Relaxed point defects in CdSnP2 (I-42d)

Each is one defect in a periodic cell, named by the atoms that it adds and removes. Nearby atoms may have rearranged, and its site needn't be the most stable one. Unless it was free, the lattice is the bulk crystal's, which may come from another functional.

Cd in place of one P atom (Cd13P23Sn12, charge -1), relaxed in r2SCAN+rVV10:
48
Lattice="2.9543 -8.8629 -5.7766 2.9543 8.8629 -5.7766 8.8629 -2.9543 5.7766" pbc="T T T"
Cd 6.025 -2.881 -8.732
Sn 8.807 0.095 -8.539
Cd 5.572 3.052 -8.401
P 4.502 -4.371 -7.341
P 7.481 -1.536 -7.127
P 4.388 1.294 -7.086
Sn 5.882 -5.879 -5.816
Cd 3.047 -2.943 -5.815
Cd 8.986 -3 -5.7
Sn 5.995 -0.094 -5.734
Cd 2.939 2.959 -5.74
Cd 4.148 -7.394 -4.363
P 13.212 -4.5 -4.37
P 7.402 -4.439 -4.351
P 7.413 1.46 -4.362
P 4.526 4.428 -4.383
P 4.492 -1.482 -4.282
P 10.479 -1.479 -4.293
Cd 8.831 -5.955 -2.876
Sn 5.958 -3.001 -2.923
Sn 11.839 -3.024 -2.882
Cd 2.985 0.044 -2.857
Cd 8.896 -0.021 -2.888
Sn 5.966 2.947 -2.942
P 10.26 -10.241 -1.611
P 4.462 -4.435 -1.472
P 10.378 1.528 -1.466
P 4.476 1.603 -1.485
P 7.434 4.385 -1.487
P 10.332 -4.418 -1.438
P 1.458 -1.456 -1.411
P 7.377 -1.526 -1.448
P 7.493 -7.499 -1.349
Cd 11.498 5.859 -0.168
Cd 5.986 -5.937 -0.03
Sn 2.977 -2.938 -0.036
Sn 8.881 -2.936 -0.018
Cd 5.847 -0.011 -0.034
Sn 8.828 2.899 -0.026
Sn 8.984 -8.873 0.058
P 7.423 -4.388 1.417
P 4.282 -1.404 1.424
P 7.383 1.446 1.408
P 10.353 -7.298 1.474
P 10.292 -1.469 1.458
Cd 5.819 -2.914 2.76
Sn 8.866 -5.832 2.882
Sn 8.887 0.068 2.867

Cd in place of one P atom (Cd13P23Sn12, charge -3), relaxed in r2SCAN+rVV10:
48
Lattice="2.9543 -8.8629 -5.7766 2.9543 8.8629 -5.7766 8.8629 -2.9543 5.7766" pbc="T T T"
Cd 6.039 -2.913 -8.743
Sn 8.962 -0.172 -8.649
P 4.497 -4.358 -7.31
P 4.46 1.397 -7.206
P 7.447 -1.54 -7.118
Sn 5.931 -5.847 -5.819
Sn 5.932 -0.051 -5.767
Cd 2.958 -3.017 -5.736
Cd 8.955 -2.996 -5.687
Cd 14.065 -2.721 -5.733
Cd 4.584 -7.863 -4.735
P 7.432 1.457 -4.407
P 4.546 4.443 -4.424
P 13.15 -4.527 -4.304
P 7.389 -4.422 -4.305
P 4.448 -1.462 -4.274
P 10.467 -1.481 -4.319
Cd 2.938 -6.25 -3.285
Sn 6.017 2.974 -2.986
Cd 9.026 5.581 -3.026
Cd 8.848 -5.962 -2.86
Sn 5.897 -2.996 -2.886
Cd 8.915 -0.001 -2.885
Sn 11.808 -3.001 -2.827
Cd 2.987 0.061 -2.743
P 10.131 -10.2 -1.741
P 4.248 -4.418 -1.616
P 7.336 -7.47 -1.453
P 10.396 1.566 -1.501
P 4.57 1.661 -1.488
P 10.316 -4.409 -1.4
P 7.37 -1.526 -1.446
P 7.445 4.372 -1.445
P 1.539 -0.866 -0.841
Cd 5.836 -5.834 -0.159
Sn 8.875 -8.811 -0.052
Sn 8.834 -2.961 0.027
Sn 2.967 -2.804 -0.043
Cd 5.826 -0.045 0.02
Cd 11.81 0.006 -0.036
Sn 8.84 2.845 -0.026
P 7.59 -4.657 1.348
P 10.282 -7.461 1.42
P 7.402 1.423 1.439
P 4.554 -1.694 1.526
P 10.325 -1.492 1.453
Sn 8.922 0.035 2.887
Sn 9.227 -5.772 3.06

Cd in place of one P atom (Cd13P23Sn12, charge -2, atomic moments summing to 0.4 μB), relaxed in r2SCAN+rVV10:
48
Lattice="2.9543 -8.8629 -5.7766 2.9543 8.8629 -5.7766 8.8629 -2.9543 5.7766" pbc="T T T"
Cd 6.013 -2.882 -8.726
Sn 8.788 0.088 -8.615
Cd 5.644 3.048 -8.458
P 4.491 -4.377 -7.338
P 7.477 -1.52 -7.141
P 4.382 1.335 -7.085
Sn 5.853 -5.899 -5.798
Cd 3.026 -2.967 -5.794
Sn 5.979 -0.082 -5.753
Cd 8.971 -2.989 -5.705
Cd 2.941 2.98 -5.732
P 13.215 -4.482 -4.373
P 7.397 -4.44 -4.358
P 7.417 1.458 -4.375
P 4.536 4.444 -4.379
Cd 4.126 -7.348 -4.336
P 4.492 -1.484 -4.29
P 10.481 -1.48 -4.297
Cd 8.818 -5.955 -2.866
Sn 5.943 -3.017 -2.918
Sn 11.85 -3.009 -2.871
Cd 2.99 0.046 -2.855
Cd 8.9 -0.019 -2.889
Sn 5.975 2.947 -2.947
P 10.298 -10.279 -1.574
P 4.445 -4.425 -1.453
P 7.374 -1.529 -1.458
P 10.363 1.539 -1.454
P 4.478 1.613 -1.488
P 7.434 4.385 -1.479
P 7.469 -7.525 -1.374
P 10.335 -4.418 -1.437
P 1.466 -1.474 -1.438
Cd 5.987 -5.942 -0.056
Cd 11.604 5.84 -0.141
Sn 8.987 -8.873 0.041
Sn 3.001 -2.91 -0.026
Sn 8.877 -2.936 -0.02
Cd 5.832 -0.021 -0.034
Sn 8.818 2.902 -0.001
P 7.41 -4.388 1.401
P 7.366 1.435 1.42
P 10.315 -7.3 1.485
P 10.285 -1.465 1.458
P 4.325 -1.428 1.461
Cd 5.852 -2.922 2.79
Sn 8.852 -5.836 2.866
Sn 8.871 0.055 2.878

Cd in place of one P atom (Cd13P23Sn12, charge -4, atomic moments summing to 0.5 μB), relaxed in r2SCAN+rVV10:
48
Lattice="2.9543 -8.8629 -5.7766 2.9543 8.8629 -5.7766 8.8629 -2.9543 5.7766" pbc="T T T"
Cd 5.868 2.64 -8.996
Cd 6.058 -2.898 -8.786
Sn 8.966 -0.18 -8.678
P 4.499 -4.338 -7.336
P 4.434 1.373 -7.17
P 7.435 -1.528 -7.124
Sn 5.951 -5.826 -5.847
Cd 2.961 -3.039 -5.71
Cd 8.993 -2.968 -5.732
Cd 14.044 -2.643 -5.712
Sn 5.912 -0.075 -5.733
Cd 4.562 -7.763 -4.686
P 4.569 4.461 -4.456
P 7.451 -4.415 -4.362
P 7.417 1.45 -4.391
P 13.147 -4.494 -4.315
P 10.47 -1.469 -4.305
P 4.438 -1.494 -4.218
Sn 6 2.996 -2.995
Cd 8.841 -5.974 -2.868
Sn 5.918 -3.087 -2.894
Cd 8.894 -0.008 -2.867
Sn 11.79 -3.011 -2.813
Cd 2.943 0.062 -2.724
P 10.102 -10.18 -1.757
P 4.41 -4.627 -1.652
P 7.38 -7.52 -1.451
P 7.358 -1.567 -1.451
P 4.577 1.65 -1.5
P 10.395 1.565 -1.494
P 7.466 4.38 -1.471
P 10.308 -4.43 -1.384
P 1.487 -0.706 -0.773
Sn 2.902 -2.83 -0.283
Cd 5.949 -5.906 -0.113
Sn 8.92 -8.806 -0.016
Sn 8.817 -2.983 0.043
Cd 5.806 -0.075 0.02
Cd 11.811 0.021 -0.007
Sn 8.844 2.857 -0.031
P 7.614 -4.66 1.42
P 4.45 -1.737 1.418
P 10.311 -1.49 1.442
P 7.4 1.419 1.42
P 10.267 -7.422 1.491
Cd 6.019 -3.221 2.677
Sn 8.915 0.034 2.885
Sn 9.27 -5.719 3.187

Cd in place of one Sn atom (Cd13P24Sn11, charge -2), relaxed in r2SCAN+rVV10:
48
Lattice="2.9543 -8.8629 -5.7766 2.9543 8.8629 -5.7766 8.8629 -2.9543 5.7766" pbc="T T T"
Cd 5.892 0 -11.508
Cd 5.967 -2.947 -8.667
Sn 8.854 -0.065 -8.674
Cd 5.854 2.939 -8.66
P 7.392 -1.428 -7.254
P 4.435 -4.469 -7.226
P 4.413 1.432 -7.239
Sn 5.916 -5.912 -5.782
Cd 8.813 -2.932 -5.826
Cd 5.904 -0.005 -5.782
Sn 11.775 0.005 -5.778
Cd 2.987 2.922 -5.808
Sn 5.921 5.873 -5.777
Cd 2.977 -2.929 -5.745
Cd 8.852 2.914 -5.709
P 10.335 -1.478 -4.357
P 4.49 -7.38 -4.324
P 7.328 -4.422 -4.33
P 13.229 -4.427 -4.293
P 4.47 -1.492 -4.314
P 7.348 1.463 -4.309
P 4.491 4.4 -4.336
Cd 8.856 -5.897 -2.888
Sn 5.842 -2.96 -2.899
Sn 11.811 -2.883 -2.883
Cd 2.968 -0.056 -2.886
Cd 8.862 0.041 -2.889
Sn 5.979 2.939 -2.911
Sn 11.819 2.947 -2.876
Cd 8.859 5.907 -2.888
P 7.368 -7.434 -1.469
P 10.351 -4.378 -1.456
P 7.398 -1.554 -1.469
P 4.437 1.54 -1.468
P 10.333 -10.287 -1.431
P 4.437 -4.439 -1.428
P 1.462 -1.531 -1.404
P 10.349 1.531 -1.407
P 7.387 4.399 -1.417
Cd 5.932 0.003 -0.05
Sn 8.876 -2.954 -0.004
Sn 8.872 2.977 0.008
P 10.274 -7.377 1.417
P 4.421 -1.479 1.4
P 7.431 1.479 1.437
P 7.447 -4.428 1.45
P 10.306 -1.48 1.459
Sn 8.867 0 2.89

Cd in place of one Sn atom (Cd13P24Sn11, charge -1, atomic moments summing to 0.6 μB), relaxed in r2SCAN+rVV10:
48
Lattice="2.9543 -8.8629 -5.7766 2.9543 8.8629 -5.7766 8.8629 -2.9543 5.7766" pbc="T T T"
Cd 5.896 0.005 -11.521
Cd 5.943 -2.962 -8.685
Sn 8.861 -0.048 -8.682
Cd 5.87 2.949 -8.678
P 7.367 -1.423 -7.284
P 4.436 1.43 -7.263
P 4.436 -4.468 -7.227
Sn 5.919 -5.911 -5.785
Cd 8.799 -2.919 -5.813
Sn 11.781 0.004 -5.781
Cd 2.99 2.912 -5.79
Sn 5.924 5.879 -5.774
Cd 2.974 -2.938 -5.746
Cd 5.909 -0.006 -5.741
Cd 8.861 2.922 -5.718
P 10.334 -1.47 -4.355
P 4.489 -7.378 -4.335
P 7.328 -4.415 -4.334
P 13.233 -4.424 -4.31
P 4.469 -1.502 -4.321
P 7.35 1.489 -4.312
P 4.5 4.394 -4.337
Cd 8.855 -5.898 -2.892
Sn 5.848 -2.959 -2.886
Sn 11.803 -2.905 -2.884
Cd 2.971 -0.06 -2.885
Cd 8.852 0.037 -2.886
Sn 5.971 2.943 -2.882
Sn 11.822 2.947 -2.866
P 7.371 -7.429 -1.468
P 10.344 -4.384 -1.452
P 7.4 -1.551 -1.465
P 4.435 1.529 -1.465
P 10.334 -10.289 -1.436
P 4.435 -4.438 -1.429
P 1.468 -1.529 -1.406
P 10.345 1.518 -1.412
P 7.388 4.417 -1.412
Sn 8.876 -2.955 0.007
Cd 5.93 -0.002 -0.046
Sn 8.862 2.969 0.02
P 10.271 -7.374 1.418
P 4.422 -1.481 1.407
P 7.425 1.472 1.44
P 7.447 -4.432 1.452
P 10.311 -1.483 1.46
Cd 5.911 -2.956 2.886
Sn 8.868 0 2.895

Sn in place of one Cd atom (Cd11P24Sn13, charge +2), relaxed in r2SCAN+rVV10:
48
Lattice="2.9543 -8.8629 -5.7766 2.9543 8.8629 -5.7766 8.8629 -2.9543 5.7766" pbc="T T T"
Cd 5.852 2.981 -8.651
Cd 5.955 -2.961 -8.648
Sn 8.861 -0.06 -8.635
P 4.419 -4.456 -7.233
P 7.373 -1.446 -7.182
P 4.442 1.436 -7.209
Sn 5.918 -5.889 -5.836
Sn 14.767 -2.954 -5.771
Sn 5.897 0 -5.754
Cd 8.846 2.948 -5.797
Cd 2.969 2.958 -5.778
Cd 8.835 -2.999 -5.749
Sn 11.78 0.013 -5.735
Sn 5.93 5.897 -5.728
P 4.451 -7.389 -4.337
P 7.299 -4.464 -4.308
P 13.265 -4.422 -4.337
P 4.454 -1.478 -4.324
P 10.357 -1.489 -4.337
P 7.343 1.481 -4.34
P 4.472 4.429 -4.327
Cd 8.864 -5.906 -2.896
Sn 5.891 -2.945 -2.888
Sn 11.806 -2.9 -2.872
Cd 2.976 0.043 -2.903
Cd 8.837 -0.003 -2.896
Sn 5.915 2.946 -2.897
Sn 11.754 2.956 -2.921
Cd 8.853 5.856 -2.907
P 7.388 -7.441 -1.467
P 4.403 -4.374 -1.458
P 10.355 -4.393 -1.476
P 7.378 -1.522 -1.45
P 10.348 1.498 -1.459
P 10.354 -10.308 -1.443
P 1.462 -1.497 -1.439
P 4.448 1.515 -1.438
P 7.373 4.387 -1.438
Sn 8.86 2.928 -0.058
Cd 11.815 -5.888 -0.007
Sn 8.874 -2.952 -0.042
Cd 5.943 0.014 0.005
P 10.288 -7.357 1.438
P 7.425 -4.419 1.398
P 10.311 -1.491 1.415
P 4.414 -1.462 1.454
P 7.456 1.493 1.46
Sn 8.925 0.003 2.845
